Relaxed structures from a DFT study of the aqueous cleavage of the Si-O bond of Si(CH3)(OH)2-OSi(OH)3 (a cluster model of a low-k organosilicate) by HF2⁻; 3 further explicit waters

They can include metastable forms and fragments. Learned potentials proposed many of the starting structures.

The reactants' complex (1 C, 2 F, 15 H, 9 O and 2 Si atoms, charge -1, singlet), relaxed in B3LYP-D4 in a continuum of water:
29
pbc="F F F"
C 0.538 3.127 1.196
Si 0.148 1.363 0.832
O 1.446 0.396 1.168
O -1.116 0.902 1.769
O -0.206 1.155 -0.756
Si -1.184 0.706 -1.979
O -0.437 -0.44 -2.865
O -1.518 1.967 -2.974
O -2.643 0.26 -1.407
F 0.615 -2.355 -1.499
F -2.449 -1.111 0.772
O -0.624 -2.717 0.569
O 1.018 -1.962 2.446
O 2.674 -0.891 -0.803
H -0.321 3.776 0.963
H 1.4 3.463 0.597
H 0.791 3.259 2.26
H 1.94 -0.021 0.403
H -1.646 0.113 1.473
H -0.024 -1.204 -2.369
H -0.821 2.275 -3.571
H -2.644 -0.294 -0.577
H 0.008 -2.475 1.327
H -0.105 -2.559 -0.33
H -1.423 -2.045 0.629
H 1.193 -1.048 2.105
H 0.567 -1.84 3.296
H 1.93 -1.473 -1.115
H 2.89 -0.327 -1.56

The products' complex (1 C, 2 F, 15 H, 9 O and 2 Si atoms, charge -1, singlet), relaxed in B3LYP-D4 in a continuum of water:
29
pbc="F F F"
C -1.802 -3.219 -0.458
Si -1.574 -1.4 -0.414
O -0.984 -0.962 1.051
O -0.653 -0.9 -1.659
O -0.197 1.613 1.318
Si 1.396 1.901 1.013
O 1.812 3.449 1.364
O 2.273 0.913 1.962
O 1.731 1.67 -0.567
F -3.021 -0.662 -0.565
F -0.246 1.529 -2.159
O -1.915 2.571 -0.469
O 2.159 -1.1 -1.224
O 1.76 -1.694 1.466
H -0.827 -3.724 -0.368
H -2.442 -3.553 0.373
H -2.266 -3.532 -1.406
H -0.728 -0.015 1.207
H -0.524 0.084 -1.877
H 1.697 3.759 2.275
H 2.127 -0.067 1.856
H 0.966 1.66 -1.226
H 1.992 -1.625 0.508
H -1.367 2.203 -1.217
H -2.717 2.026 -0.45
H 2.228 -0.141 -1.036
H -0.88 2.041 0.722
H 0.783 -1.631 1.46
H 1.218 -1.195 -1.479

An intermediate (1 C, 2 F, 15 H, 9 O and 2 Si atoms, charge -1, singlet), relaxed in B3LYP-D4 in a continuum of water:
29
pbc="F F F"
C 0.036 -1.048 -2.885
Si 0.486 -0.432 -1.175
O 0.635 1.289 -1.65
O 2.066 -0.293 -0.558
O -0.778 -0.143 -0.129
Si -1.399 -0.177 1.364
O -2.387 1.104 1.598
O -0.19 -0.227 2.478
O -2.365 -1.473 1.611
F 0.575 -2.169 -0.602
F -1.326 3.433 1.118
O 0.811 3.004 0.23
O -1.359 -3.671 0.381
O 2.067 1.18 1.726
H -0.433 -0.269 -3.505
H -0.64 -1.915 -2.835
H 0.951 -1.376 -3.407
H -0.096 1.577 -2.214
H 2.389 -1.148 -0.235
H -2.006 2.008 1.435
H 0.628 0.294 2.304
H -2.061 -2.327 1.209
H 2.902 1.235 2.215
H 0.721 2.334 -0.556
H 1.326 2.496 0.912
H -0.633 -3.171 -0.067
H -1.936 -3.977 -0.335
H 2.244 0.643 0.911
H -0.23 3.216 0.661

An intermediate (1 C, 2 F, 15 H, 9 O and 2 Si atoms, charge -1, singlet), relaxed in B3LYP-D4 in a continuum of water:
29
pbc="F F F"
C -2.077 -1.288 -1.191
Si -2.182 0.077 0.065
O -2.475 1.656 -0.428
O -1.619 -0.148 1.629
O -0.257 0.516 -0.356
Si 0.68 1.858 -0.015
O -0.349 3.042 0.43
O 1.75 1.497 1.155
O 1.498 2.341 -1.338
F 1.223 -1.244 -1.154
F -3.808 -0.18 0.521
O 3.034 0.303 -2.232
O 2.008 -2.451 1.022
O 0.902 -0.53 2.654
H -1.397 -2.079 -0.84
H -1.681 -0.916 -2.148
H -3.065 -1.738 -1.368
H -3.395 1.934 -0.305
H 0.318 -0.292 -0.706
H -1.274 2.833 0.159
H 1.488 0.773 1.795
H 2.151 1.686 -1.705
H -2.321 -0.362 2.262
H 3.869 0.203 -1.75
H 2.423 -0.379 -1.844
H 1.714 -2.048 0.161
H 1.582 -3.32 1.056
H 1.288 -1.283 2.142
H -0.027 -0.463 2.331
